Relaxed surfaces of MgHfO3 (R-3)

Miller indices refer to the conventional cell with roughly a = 5.3 Å, c = 14.2 Å. A slab's termination, or an adsorbate's site, needn't be the most stable one. Unless it was free, the lattice is the bulk crystal's, which may come from another functional.

A (0001) slab (6 Hf, 6 Mg and 18 O atoms), relaxed in r2SCAN:
30
Lattice="5.3029 0 0 -2.6515 4.5925 0 0 0 28.5075" pbc="T T F"
Mg 0 0 8.096
O 1.865 0.08 8.399
O 4.301 1.575 8.399
O 1.788 2.938 8.399
Hf 0 3.062 9.279
Hf 2.651 1.531 9.735
O 0.84 1.672 10.693
O -1.624 3.029 10.693
O 0.783 4.484 10.693
Mg 0 0 11.625
Mg 0 3.062 12.223
O 1.587 0.014 13.104
O 4.497 1.367 13.104
O 1.871 3.211 13.104
Hf 2.651 1.531 13.904
Hf 0 0 14.604
O 3.457 0.164 15.403
O 1.065 1.516 15.403
O 3.432 2.912 15.403
Mg 0 3.062 16.284
Mg 2.651 1.531 16.883
O -0.783 1.639 17.815
O 1.624 3.095 17.815
O -0.84 4.451 17.815
Hf 0 0 18.772
Hf 0 3.062 19.228
O 0.787 1.451 20.109
O -1.788 3.186 20.109
O 1.002 4.548 20.109
Mg 2.651 1.531 20.412

A (10-17) slab (12 Hf, 12 Mg and 36 O atoms), relaxed in r2SCAN:
60
Lattice="5.3029 0 0 -2.6515 11.704 0 0 0 26.95" pbc="T T F"
O -1.544 8.754 7.594
O 0.831 9.996 8.005
Mg -0.013 11.676 8.401
O -1.897 11.678 8.708
Hf -0.111 8.189 8.832
Hf 2.63 9.797 8.784
O -0.684 6.3 9.094
O 3.543 1.416 9.303
O 1.828 8.005 9.635
O 0.76 2.792 9.927
Mg -0.091 4.602 9.995
Mg 2.815 6.307 10.01
O -1.044 9.239 10.233
Hf -0.068 0.852 10.443
O 3.345 4.36 10.635
Hf 2.57 2.465 10.718
O 1.831 10.65 10.717
O 1.107 5.631 11.243
O 1.737 0.625 11.411
Mg 2.628 8.81 11.593
Mg -0.023 10.447 11.633
O 3.461 6.869 11.836
O 4.21 1.828 11.994
O 0.771 8.553 12.473
Hf 2.656 4.976 12.633
Hf 0.021 6.688 12.587
O 1.872 3.133 12.673
O -1.589 9.854 13.002
O -0.78 4.805 13.369
Mg 2.673 1.337 13.477
Mg -0.021 2.868 13.473
O 0.78 11.104 13.581
O 1.589 6.054 13.948
O 0.78 1.072 14.277
Hf 2.647 10.933 14.317
Hf -0.021 9.221 14.363
O -0.771 7.356 14.477
O 3.745 2.376 14.956
O 1.842 9.04 15.114
Mg 0.023 5.461 15.316
Mg 2.675 7.099 15.357
O 0.915 3.579 15.539
O -1.107 10.278 15.707
Hf 0.082 1.74 16.232
O 3.472 5.258 16.233
O 1.958 11.548 16.315
Hf 2.72 3.353 16.507
O 1.044 6.669 16.717
Mg 2.488 9.601 16.94
O 1.892 1.412 17.023
Mg 0.091 11.307 16.955
O 3.475 7.904 17.315
O 4.411 2.789 17.647
O 0.684 9.609 17.856
Hf 0.111 7.72 18.118
O 1.897 4.23 18.242
Hf 2.673 6.112 18.166
Mg 0.013 4.233 18.549
O -0.831 5.913 18.945
O 1.544 7.154 19.356

A (10-14) slab (8 Hf, 8 Mg and 24 O atoms), relaxed in r2SCAN:
40
Lattice="5.3029 0 0 0 7.7234 0 0 0 26.1341" pbc="T T F"
O 1.032 6.242 7.561
O 1.908 3.421 8.402
O 3.387 7.41 8.353
Hf 2.455 5.334 8.596
Mg 2.515 1.471 8.808
Hf 5.179 6.908 8.976
Mg 0.106 3.184 9.27
O 4.408 4.946 9.267
O 0.66 1.074 9.399
O 1.548 5.94 10.242
O 3.717 2.189 10.283
O 4.512 7.091 11.115
O 0.781 3.242 11.184
Hf 5.28 1.189 11.437
Mg 5.296 5.162 11.487
Hf 2.644 2.857 11.872
Mg 2.634 6.676 11.871
O 1.829 0.853 12.165
O 3.419 4.684 12.24
O 4.221 1.896 13.014
O 1.082 5.828 13.121
O 1.884 3.039 13.894
O 3.474 6.87 13.97
Mg 2.669 1.047 14.263
Hf 2.659 4.867 14.262
Mg 0.007 2.562 14.648
Hf 0.023 6.535 14.698
O 0.791 0.633 15.019
O 4.522 4.481 14.95
O 3.755 1.784 15.892
O 1.586 5.534 15.851
O 4.643 6.65 16.735
O 0.895 2.777 16.867
Mg 5.197 4.54 16.864
Hf 0.124 0.816 17.158
Mg 2.788 6.252 17.326
Hf 2.848 2.389 17.538
O 3.395 4.302 17.732
O 1.916 0.314 17.781
O 4.271 1.482 18.573
